Relaxed structures from a DFT study of amorphous Ru65P35; melt-quenched

They can include metastable forms, forms that only their symmetry keeps from distorting, and reference structures, such as a clean host or a free molecule. Many lattices were held, and may come from another functional. Learned potentials proposed many of the starting structures, and made any amorphous part.

A cell of the glass (49 P and 91 Ru atoms), relaxed in PBEsol with its volume free:
140
Lattice="12.3974 0 0 0 12.3974 0 0 0 12.3974" pbc="T T T"
Ru 3.053 1.058 0.106
Ru 2.841 3.85 0.341
Ru 0.31 1.438 0.422
P 4.451 6.046 0.407
Ru 9.328 9.095 0.492
P 11.041 3.039 0.597
P 7.651 7.606 0.636
P 4.869 2.466 0.727
P 10.832 0.197 0.839
Ru 6.107 0.479 0.83
Ru 3.375 8.055 0.908
P 4.624 9.88 0.938
Ru 9.421 6.208 1.185
P 1.606 11.841 1.228
Ru 12.303 6.482 1.412
Ru 0.942 9.324 1.428
P 7.856 4.564 1.467
Ru 6.861 10.13 1.477
P 1.968 5.592 1.587
Ru 5.414 4.402 1.714
P 11.225 8.491 1.742
Ru 8.662 0.039 1.877
P 2.216 2.205 1.943
Ru 0.397 3.782 2.027
Ru 5.77 7.146 2.023
Ru 11.104 10.772 2.143
Ru 7.399 2.435 2.171
Ru 9.914 3.696 2.52
P 8.947 10.213 2.569
Ru 8.142 8.098 2.913
P 6.092 11.816 2.852
Ru 11.272 1.031 3.03
Ru 4.902 1.967 3.133
Ru 3.148 6.831 3.076
Ru 4.578 9.328 3.209
Ru 3.067 4.109 3.291
P 11.417 5.205 3.262
P 2.268 9.077 3.288
P 9.182 1.735 3.545
Ru 10.502 7.232 3.52
Ru 1.538 11.31 3.475
Ru 7.346 5.125 3.62
P 5.066 5.545 3.646
Ru 2.211 1.545 4.14
P 0.174 2.62 4.055
P 11.768 11.426 4.207
P 6.621 2.956 4.294
Ru 7.32 0.685 4.356
Ru 4.525 12.028 4.433
Ru 6.148 7.457 4.625
Ru 10.086 9.871 4.589
P 1.701 5.384 4.778
P 11.857 8.282 5.049
Ru 9.614 5.081 5.051
P 7.899 8.985 5.057
P 3.521 2.932 5.232
Ru 1.679 7.778 5.152
Ru 9.928 0.155 5.29
Ru 10.573 2.663 5.288
Ru 11.981 5.906 5.421
Ru 3.119 9.973 5.37
Ru 3.849 5.85 5.506
Ru 0.141 0.658 5.708
Ru 5.722 9.952 5.67
P 2.297 12.136 5.693
P 7.789 6.27 5.761
P 4.245 8.029 5.854
Ru 0.503 10.192 5.869
Ru 5.414 2.01 6.089
Ru 0.904 3.435 6.064
Ru 9.895 7.628 6.094
Ru 8.173 10.996 6.148
Ru 7.333 4.028 6.208
P 6.224 12.196 6.254
Ru 8.226 1.455 6.878
P 5.454 5.06 7.011
Ru 4.089 11.926 7.147
Ru 1.597 5.878 7.18
Ru 7.328 8.168 7.16
Ru 10.582 10.796 7.164
Ru 3.4 3.894 7.294
Ru 10.743 1.117 7.518
Ru 11.081 4.023 7.475
Ru 1.924 8.516 7.586
Ru 9.014 5.777 7.69
P 11.564 6.339 7.705
P 0.573 1.869 7.826
Ru 4.475 9.187 7.792
P 8.895 3.393 7.85
Ru 3.899 6.603 8.033
P 12.239 9.463 8.04
Ru 1.303 12.023 7.97
P 4.154 1.889 8.184
P 8.706 9.8 8.181
Ru 6.498 10.601 8.286
Ru 6.204 0.681 8.439
Ru 6.077 3.335 8.494
Ru 6.537 6.102 8.737
Ru 8.754 12.103 8.664
Ru 10.364 8.274 8.803
Ru 0.993 3.983 8.884
P 3.005 10.612 8.908
Ru 0.603 7.245 9.406
P 2.459 5.6 9.546
Ru 11.465 11.672 9.467
P 5.44 7.903 9.556
Ru 3.559 0.341 9.683
Ru 10.823 5.682 9.819
Ru 7.913 1.911 9.891
Ru 3.577 3.424 9.942
Ru 8.267 4.416 9.908
P 8.728 6.651 9.878
Ru 7.648 8.581 9.895
Ru 1.033 9.957 9.898
Ru 11.98 1.964 9.951
Ru 3.095 8.202 10.022
P 9.979 0.94 10.121
Ru 4.943 10.228 10.193
P 10.441 3.565 10.479
Ru 1.252 0.153 10.618
P 5.961 4.126 10.601
Ru 4.547 5.966 10.621
P 10.603 9.816 10.614
Ru 6.909 12.042 10.703
Ru 5.495 1.893 10.923
P 1.792 2.501 10.956
Ru 0.11 4.15 11.583
P 7.531 10.096 11.638
Ru 9.562 11.636 11.607
P 4.719 12.027 11.592
Ru 1.899 6.292 11.691
Ru 11.83 8.269 11.672
P 1.666 8.573 11.783
Ru 5.75 8.307 11.918
P 11.046 6.08 12.015
Ru 6.88 5.617 12.122
Ru 2.823 10.65 12.087
Ru 12.288 11.081 12.109
P 8.072 1.141 12.227
Ru 8.875 3.297 12.257

A cell of the glass (49 P and 91 Ru atoms), relaxed in PBEsol with its volume free:
140
Lattice="12.3657 0 0 0 12.3657 0 0 0 12.3657" pbc="T T T"
Ru 8.69 0.06 0.143
P 4.742 3.156 0.306
Ru 9.983 6.5 0.317
Ru 2.608 12.025 0.305
P 9.815 10.476 0.378
Ru 10.659 3.826 0.804
Ru 12.137 10.745 0.752
Ru 2.361 2.395 0.943
Ru 3.261 4.973 0.851
Ru 6.02 5.471 0.949
P 12.214 6.804 0.897
Ru 10.933 0.923 1.215
Ru 1.218 8.607 1.226
Ru 6.045 8.217 1.317
Ru 7.055 10.746 1.251
P 7.888 6.886 1.362
Ru 8.655 2.46 1.548
P 4.031 7.016 1.509
P 6.955 0.651 1.607
Ru 4.628 0.893 1.602
Ru 10.584 8.719 1.591
P 0.224 2.452 1.714
Ru 0.8 4.745 1.714
Ru 4.33 10.424 1.939
P 7.066 4.017 2.308
Ru 0.883 0.374 2.63
Ru 4.722 3.498 2.648
P 10.768 5.04 2.739
P 3.018 12.061 2.682
Ru 8.198 9.245 2.861
P 2.525 9.234 2.996
Ru 8.779 12.326 3.001
Ru 9.316 6.702 3.064
P 11.104 11.851 3.083
P 2.746 4.465 3.241
Ru 2.407 6.781 3.161
Ru 12.072 6.977 3.202
Ru 11.048 2.851 3.388
Ru 5.318 6.624 3.433
Ru 0.084 9.973 3.363
Ru 6.875 2.049 3.586
P 5.951 8.878 3.56
Ru 5.999 11.829 3.594
P 4.598 1.378 3.841
Ru 1.379 2.768 3.846
P 10.406 8.595 3.844
Ru 8.646 4.172 3.892
P 9.196 1.841 4.186
P 7.45 6.365 4.356
P 7.873 10.706 4.536
Ru 4.271 10.108 4.58
Ru 2.408 0.58 4.776
Ru 6.072 4.43 4.834
Ru 10.148 10.639 4.909
Ru 12.23 0.073 5.091
P 0.93 6.808 5.12
Ru 10.95 5.479 5.197
Ru 2.035 8.828 5.218
Ru 3.716 2.852 5.254
P 12.118 3.53 5.296
P 4.295 6.075 5.33
Ru 8.711 8.008 5.423
Ru 2.292 5.03 5.524
Ru 8.287 0.256 5.78
Ru 5.705 8.175 5.836
Ru 11.654 8.334 5.784
P 0.412 10.351 5.757
Ru 5.733 1.08 6.016
Ru 7.802 2.832 5.985
P 4.012 11.88 6.005
Ru 10.466 1.959 6.11
Ru 6.283 10.809 6.159
Ru 8.354 5.48 6.397
Ru 1.044 2.045 6.495
P 5.619 3.308 6.789
P 10.234 6.882 6.935
Ru 1.837 11.666 7.008
Ru 3.145 7.158 7.062
P 7.637 9.038 7.102
Ru 3.771 9.626 7.077
P 10.064 12.353 7.09
Ru 5.584 5.849 7.307
Ru 0.476 6.37 7.42
P 9.333 3.62 7.485
Ru 11.528 3.978 7.618
P 1.506 4.307 7.589
Ru 11.538 10.869 7.687
Ru 1.243 9.032 7.84
P 6.741 0.131 7.876
Ru 3.634 3.604 7.946
P 0.496 0.617 8.245
Ru 4.414 12.092 8.243
P 7.536 6.426 8.339
Ru 8.396 10.97 8.27
Ru 8.626 1.464 8.419
Ru 7.273 4.04 8.377
P 4.937 7.81 8.467
Ru 5.992 9.842 8.644
Ru 11.159 8.211 8.704
Ru 9.676 5.851 8.918
P 2.712 10.474 8.966
P 3.451 1.688 9.167
Ru 5.845 1.848 9.187
Ru 1.277 2.634 9.16
P 4.675 5.123 9.261
Ru 2.44 5.72 9.261
Ru 8.211 8.42 9.297
P 11.29 2.753 9.589
P 0.747 7.358 9.582
Ru 2.991 8.254 9.786
P 12.227 10.165 9.796
Ru 12.348 4.923 9.948
Ru 2.026 0.033 10.024
Ru 11.584 0.247 10.074
P 9.176 12.326 10.189
P 7.823 2.896 10.253
Ru 9.967 10.157 10.416
P 9.88 7.575 10.636
Ru 5.935 8.238 10.714
Ru 4.195 10.885 10.717
P 6.049 0.186 10.784
Ru 3.287 3.628 10.808
Ru 7.286 10.661 10.758
Ru 5.913 4.199 10.859
Ru 9.732 2.06 11.135
P 10.406 4.919 11.113
Ru 4.188 6.313 11.219
P 6.838 6.204 11.299
Ru 1.635 10.051 11.339
Ru 4.086 1.158 11.351
Ru 11.871 8.448 11.495
Ru 0.008 2.432 11.677
Ru 1.596 6.662 11.658
P 1.387 4.347 11.779
P 0.502 0.24 12.005
Ru 8.324 4.391 12.012
Ru 6.701 1.982 12.066
Ru 8.368 8.677 12.195
Ru 3.525 8.621 12.322
P 5.489 9.928 12.27

A cell of the glass (49 P and 91 Ru atoms), relaxed in PBEsol with its volume free:
140
Lattice="12.376 0 0 0 12.376 0 0 0 12.376" pbc="T T T"
Ru 11.708 8.097 0.028
P 12.184 2.414 0.052
Ru 9.422 6.526 0.117
P 9.657 12.083 0.081
P 3.667 9.828 0.298
Ru 8.045 4.143 0.401
Ru 5.452 11.51 0.418
Ru 4.808 1.579 0.595
Ru 5.413 7.961 0.636
P 5.781 3.669 0.687
Ru 0.975 10.236 0.675
Ru 10.866 4.126 0.894
P 7.256 6.392 0.888
Ru 0.49 0.587 1.107
P 2.747 5.363 1.061
Ru 2.939 11.888 1.139
Ru 7.499 0.531 1.409
Ru 2.552 8.041 1.353
Ru 8.029 8.534 1.513
P 2.792 1.845 1.639
P 9.029 2.584 1.807
Ru 0.485 5.991 1.773
P 6.977 10.523 1.828
Ru 10.248 0.652 2.078
Ru 4.006 3.783 2.124
P 12.079 9.068 2.183
Ru 1.2 3.242 2.519
Ru 4.589 9.889 2.475
Ru 10.486 7.515 2.62
Ru 6.879 3.022 2.716
Ru 8.806 5.179 2.737
P 4.484 7.569 2.709
Ru 5.963 5.859 2.762
Ru 4.537 0.293 3.024
P 11.115 5.356 3.026
Ru 2.017 10.039 3.039
Ru 12.127 11.231 3.016
P 12.298 1.456 3.201
Ru 2.907 6.045 3.244
Ru 1.96 0.288 3.461
Ru 10.704 3.115 3.49
P 8.177 7.304 3.504
Ru 0.854 7.727 3.593
P 9.828 11.325 3.553
Ru 6.418 11.149 3.917
P 6.347 1.149 4.008
Ru 8.576 1.222 4.053
P 5.305 4.093 4.225
Ru 6.198 8.361 4.158
Ru 8.634 9.517 4.209
P 8.499 3.758 4.498
Ru 3.025 3.791 4.647
Ru 0.438 4.993 4.577
Ru 3.417 8.476 4.593
Ru 11.371 9.276 4.64
Ru 3.597 10.949 4.719
Ru 11.044 0.487 4.839
P 3.482 1.514 4.771
Ru 7.302 5.723 5.067
Ru 0.954 10.848 5.212
Ru 4.625 6.046 5.322
Ru 9.668 7.233 5.29
Ru 1.074 2.219 5.357
Ru 6.742 2.826 5.549
P 2.189 6.341 5.472
P 11.94 7.01 5.538
P 11.586 3.422 5.766
Ru 5.244 0.336 5.907
P 6.913 10.595 5.993
Ru 1.207 8.493 6.128
P 8.905 0.354 6.15
Ru 9.509 2.679 6.277
P 5.198 8.056 6.278
P 9.753 9.323 6.298
P 0.347 0.354 6.489
Ru 2.679 12.312 6.544
P 8.836 5.691 6.718
Ru 7.451 8.46 6.665
Ru 3.49 2.434 6.902
Ru 11.106 5.323 6.906
Ru 1.746 4.558 6.972
P 4.117 4.71 7.127
Ru 3.619 9.683 7.073
Ru 3.128 7.007 7.497
Ru 8.604 10.908 7.54
Ru 10.704 0.349 7.571
Ru 6.382 6 7.557
Ru 11.554 9.844 7.713
Ru 7.46 1.076 7.796
Ru 12.256 2.679 7.936
P 8.114 3.251 7.996
Ru 9.762 7.656 8.026
Ru 5.923 10.702 8.027
P 5.207 1.005 8.067
Ru 5.801 3.362 8.066
P 1.555 9.843 8.103
Ru 0.488 7.075 8.233
P 1.939 1.753 8.495
Ru 5.294 8.24 8.617
Ru 0.976 12.016 8.6
P 0.014 4.857 8.836
Ru 3.74 11.716 8.828
Ru 8.715 5.318 8.929
P 7.675 7.474 8.867
P 10.509 1.816 9.306
Ru 4.313 5.283 9.364
P 2.123 6.116 9.446
P 11.03 11.429 9.391
P 11.433 8.28 9.547
Ru 3.917 2.144 9.619
Ru 2.782 8.682 9.647
P 6.641 4.821 9.697
Ru 1.849 3.776 9.759
P 7.362 10.384 9.777
Ru 10.914 6.149 10.019
Ru 9.587 9.674 9.956
Ru 6.153 0.037 10.117
Ru 9.086 0.046 10.16
Ru 8.688 2.79 10.168
Ru 0.151 10.043 10.433
Ru 11.463 3.473 10.536
Ru 12.154 0.735 10.718
Ru 4.942 9.95 10.735
P 4.909 7.601 10.773
Ru 6.089 2.872 10.864
Ru 7.289 8.2 10.969
Ru 2.503 11.127 11.003
P 4.069 0.389 11.096
P 9.567 4.604 11.16
Ru 3.069 6.489 11.457
P 7.522 1.268 11.597
Ru 3.693 3.869 11.634
P 1.552 8.362 11.633
Ru 2.224 1.664 11.741
Ru 5.826 5.553 11.654
Ru 7.956 10.676 12.043
P 11.922 5.854 12.06
P 9.475 8.813 12.109
P 11.691 11.402 12.165
Ru 1.157 4.228 12.265

A cell of the glass (49 P and 91 Ru atoms), relaxed in PBEsol with its volume free:
140
Lattice="12.3782 0 0 0 12.3782 0 0 0 12.3782" pbc="T T T"
Ru 11.72 8.097 0.032
P 12.203 2.417 0.062
Ru 9.442 6.52 0.108
P 9.652 12.057 0.083
P 3.661 9.859 0.305
Ru 8.047 4.161 0.378
Ru 5.443 11.564 0.421
Ru 4.822 1.641 0.641
P 5.772 3.74 0.676
Ru 5.434 7.972 0.658
Ru 0.997 10.226 0.68
P 7.257 6.404 0.846
Ru 10.864 4.122 0.902
Ru 0.474 0.573 1.107
P 2.728 5.451 1.065
Ru 2.926 11.924 1.128
Ru 2.577 8.05 1.346
Ru 7.51 0.527 1.401
Ru 8.05 8.516 1.519
P 2.81 1.882 1.68
P 9.017 2.567 1.77
Ru 0.46 6.004 1.783
P 6.93 10.463 1.807
Ru 10.241 0.64 2.071
Ru 3.988 3.863 2.111
P 12.071 9.068 2.184
Ru 1.185 3.245 2.549
Ru 4.616 9.917 2.483
Ru 6.883 3.038 2.672
Ru 8.813 5.183 2.718
Ru 10.492 7.518 2.664
P 4.491 7.581 2.73
Ru 5.995 5.888 2.753
Ru 4.523 0.248 3.009
P 11.11 5.336 3.042
Ru 2.01 10.031 3.041
Ru 12.113 11.223 3.022
P 12.284 1.447 3.192
Ru 2.884 6.076 3.275
Ru 1.948 0.287 3.453
Ru 10.662 3.09 3.501
P 8.167 7.285 3.519
Ru 0.838 7.73 3.608
P 9.787 11.334 3.55
P 6.302 1.177 3.943
Ru 6.564 11.225 3.891
Ru 8.545 1.134 4.046
P 5.299 4.11 4.19
Ru 6.217 8.398 4.16
Ru 8.676 9.482 4.2
P 8.461 3.745 4.456
Ru 3.016 3.784 4.634
Ru 0.434 4.973 4.595
Ru 3.424 8.481 4.611
Ru 11.381 9.279 4.678
Ru 3.568 10.943 4.734
Ru 11.044 0.49 4.844
P 3.474 1.493 4.763
Ru 7.297 5.706 5.069
Ru 0.955 10.851 5.216
Ru 1.069 2.216 5.349
Ru 4.621 6.039 5.327
Ru 9.666 7.215 5.313
Ru 6.708 2.804 5.511
P 2.18 6.344 5.497
P 11.941 7.007 5.542
P 11.575 3.402 5.778
Ru 5.234 0.315 5.886
P 6.919 10.6 5.983
Ru 1.213 8.489 6.139
P 8.901 0.33 6.158
Ru 9.478 2.671 6.231
P 5.212 8.044 6.279
P 9.751 9.31 6.315
P 0.347 0.355 6.492
Ru 2.682 12.299 6.561
P 8.844 5.634 6.702
Ru 7.456 8.46 6.672
Ru 3.491 2.416 6.889
Ru 11.111 5.309 6.91
Ru 1.76 4.562 6.984
P 4.129 4.684 7.112
Ru 3.634 9.681 7.081
Ru 3.144 7.009 7.516
Ru 10.7 0.357 7.575
Ru 6.364 5.992 7.56
Ru 8.61 10.898 7.553
Ru 11.565 9.85 7.71
Ru 7.476 1.067 7.8
Ru 12.267 2.671 7.94
P 8.127 3.242 7.991
Ru 5.812 3.332 8.046
Ru 9.766 7.653 8.039
Ru 5.926 10.712 8.024
P 5.217 0.988 8.051
P 1.567 9.866 8.099
Ru 0.487 7.072 8.231
P 1.948 1.758 8.502
Ru 5.307 8.259 8.625
Ru 0.97 12.033 8.608
P 0.02 4.851 8.837
Ru 3.743 11.727 8.846
Ru 8.72 5.313 8.915
P 7.675 7.46 8.865
P 10.528 1.801 9.332
Ru 4.278 5.198 9.359
P 2.125 6.111 9.434
P 11.031 11.43 9.391
Ru 3.925 2.16 9.616
P 11.44 8.283 9.551
P 6.632 4.821 9.666
Ru 2.791 8.712 9.652
Ru 1.846 3.772 9.775
P 7.36 10.377 9.78
Ru 10.923 6.145 10.012
Ru 9.59 9.673 9.969
Ru 6.164 0.044 10.115
Ru 9.091 0.041 10.176
Ru 8.696 2.788 10.163
Ru 0.16 10.051 10.434
Ru 11.479 3.466 10.546
Ru 12.161 0.72 10.743
Ru 4.944 9.972 10.749
P 4.909 7.644 10.79
Ru 6.089 2.881 10.862
Ru 7.298 8.181 10.972
Ru 2.509 11.176 11.004
P 4.101 0.436 11.131
P 9.58 4.605 11.145
Ru 3.074 6.5 11.432
P 7.526 1.282 11.6
Ru 5.822 5.584 11.609
P 1.559 8.364 11.629
Ru 3.69 3.878 11.651
Ru 2.232 1.676 11.779
P 11.926 5.853 12.06
P 9.486 8.811 12.116
Ru 7.943 10.663 12.052
P 11.692 11.38 12.183
Ru 1.166 4.241 12.291
